Relaxed structures: GaN/In0.375Ga0.625N on In0.25Ga0.75N(10−10)

Each layer is strained to the substrate's lattice, and an alloy is one quasirandom cell.

Bulk GaN, strained in its (10-10) plane (GaN), relaxed in r2SCAN+rVV10:
{"group": "P2_1", "cell": {"a": 3.166, "b": 5.314, "c": 3.166, "beta": 117.77}, "sites": [["Ga", "2a", 0.3325, 0.7496, 0.6678], ["N", "2a", 0.3287, 0.3754, 0.6711]]}

Bulk In0.375Ga0.625N, strained in its (10-10) plane (10 Ga, 6 In and 16 N atoms), relaxed in r2SCAN+rVV10:
32
Lattice="10.628 0 0 0 6.544 0 0 -3.272 5.8067" pbc="T T T"
Ga 4.024 1.63 0.942
N 5.993 1.63 0.935
N 0.737 1.747 0.904
N 0.794 4.794 0.913
In 9.229 1.654 0.953
Ga 3.981 4.916 0.967
In 9.295 4.879 0.983
N 5.927 4.92 1.059
N 3.442 0.014 1.825
Ga 1.442 3.26 1.912
N 3.395 3.261 1.936
In 1.334 0.01 1.952
Ga 6.604 -0.01 1.952
Ga 6.503 3.284 1.952
N 8.411 3.272 1.97
N 8.567 -0.007 2.073
N 6.056 -0.085 3.803
N 0.868 3.27 3.837
In 9.355 3.29 3.829
N 5.874 3.377 3.813
In 3.963 -0.014 3.869
Ga 9.275 -0.019 3.885
Ga 3.926 3.289 3.881
N 0.649 -0.016 3.984
Ga 6.597 -1.634 4.808
N 8.535 -1.562 4.78
N 8.708 1.554 4.79
In 6.602 1.661 4.843
N 3.294 -1.724 4.924
Ga 1.359 -1.636 4.865
Ga 1.361 1.624 4.857
N 3.319 1.725 4.912

A superlattice of the two layers (52 Ga, 12 In and 64 N atoms), relaxed in r2SCAN:
128
Lattice="10.628 0 0 0 6.544 0 0 0 22.4555" pbc="T T T"
N 0.636 1.619 0.875
Ga 3.97 1.612 0.876
N 5.959 1.635 0.853
Ga 9.275 1.65 0.91
N 0.678 4.918 0.891
Ga 3.939 4.93 0.909
Ga 9.325 4.889 0.934
N 5.903 4.91 1.015
Ga 1.319 0.007 1.785
N 3.296 0.012 1.799
Ga 6.622 0.013 1.799
Ga 1.319 3.26 1.763
N 3.3 3.259 1.752
Ga 6.621 3.26 1.797
N 8.613 3.272 1.8
N 8.615 6.54 1.763
N 0.644 0 3.621
Ga 3.974 0.004 3.625
N 5.961 0.012 3.641
Ga 9.283 0 3.602
N 0.651 3.268 3.612
Ga 3.969 3.267 3.604
N 5.956 3.259 3.637
Ga 9.287 3.269 3.618
Ga 1.317 1.633 4.503
N 3.303 1.638 4.501
Ga 6.629 1.637 4.521
N 8.617 1.632 4.475
Ga 1.318 4.908 4.498
N 3.307 4.905 4.493
Ga 6.625 4.907 4.504
N 8.615 4.909 4.471
N 0.651 1.631 6.345
Ga 3.971 1.636 6.341
Ga 9.29 1.633 6.3
N 0.65 4.911 6.341
Ga 3.972 4.908 6.338
N 5.959 4.908 6.349
Ga 9.288 4.909 6.299
N 5.958 1.635 6.358
N 8.617 3.271 7.149
Ga 6.629 0 7.23
N 8.619 -0.001 7.152
Ga 1.318 3.272 7.214
N 3.304 3.273 7.218
Ga 6.63 3.271 7.227
Ga 1.318 6.543 7.239
N 3.304 6.543 7.231
Ga 9.29 0.002 8.974
N 0.651 3.271 9.049
Ga 9.286 3.27 8.973
N 0.661 0 9.103
Ga 3.976 0.001 9.076
N 5.95 0.003 9.074
Ga 3.982 3.272 9.055
N 5.954 3.27 9.07
N 8.573 1.63 9.785
N 8.574 4.913 9.777
Ga 6.61 4.908 9.938
Ga 6.607 1.637 9.959
Ga 1.357 1.663 9.958
N 3.34 1.651 9.967
Ga 1.357 4.88 9.955
N 3.336 4.895 9.962
N 6.006 1.632 11.849
In 9.266 1.642 11.791
Ga 4.034 1.654 11.817
N 0.771 1.762 11.803
N 0.772 4.78 11.8
Ga 4.032 4.894 11.807
N 6.001 4.916 11.807
In 9.27 4.899 11.781
N 3.467 0 12.646
Ga 1.457 3.272 12.802
N 3.418 3.276 12.81
Ga 6.534 3.297 12.791
N 8.443 3.273 12.791
In 1.351 6.542 12.808
Ga 6.629 6.521 12.789
N 8.591 6.539 12.928
N 6.072 6.442 14.636
N 0.879 3.274 14.708
Ga 3.954 3.295 14.738
In 9.367 3.292 14.668
N 5.905 3.388 14.651
In 3.978 6.527 14.701
Ga 9.298 6.526 14.744
N 0.671 6.53 14.841
N 8.562 4.981 15.647
Ga 1.376 1.628 15.709
N 8.727 1.558 15.651
N 3.34 1.723 15.748
In 6.619 1.654 15.667
Ga 1.373 4.908 15.722
Ga 6.625 4.91 15.658
N 3.311 4.824 15.768
N 0.804 1.53 17.566
Ga 3.999 1.645 17.608
Ga 4.038 4.902 17.588
N 6.012 4.902 17.583
In 9.246 4.925 17.637
N 0.752 5.013 17.56
N 5.95 1.648 17.695
In 9.305 1.611 17.661
N 3.46 3.285 18.469
Ga 6.522 0.013 18.592
In 1.351 3.282 18.615
Ga 6.621 3.261 18.596
Ga 1.447 6.534 18.55
N 3.406 6.535 18.564
N 8.431 0.001 18.67
N 8.585 3.266 18.779
N 5.892 0.105 20.447
N 6.075 3.186 20.443
N 0.847 6.541 20.445
Ga 3.932 0.016 20.495
In 3.973 3.26 20.517
In 9.341 0.017 20.553
N 0.654 3.259 20.647
Ga 9.288 3.256 20.606
Ga 6.631 1.638 21.438
N 3.265 1.534 21.517
Ga 1.327 1.608 21.488
Ga 1.328 4.925 21.488
In 6.638 4.934 21.471
N 3.293 5.011 21.514
N 8.585 1.72 21.561
N 8.752 4.82 21.57
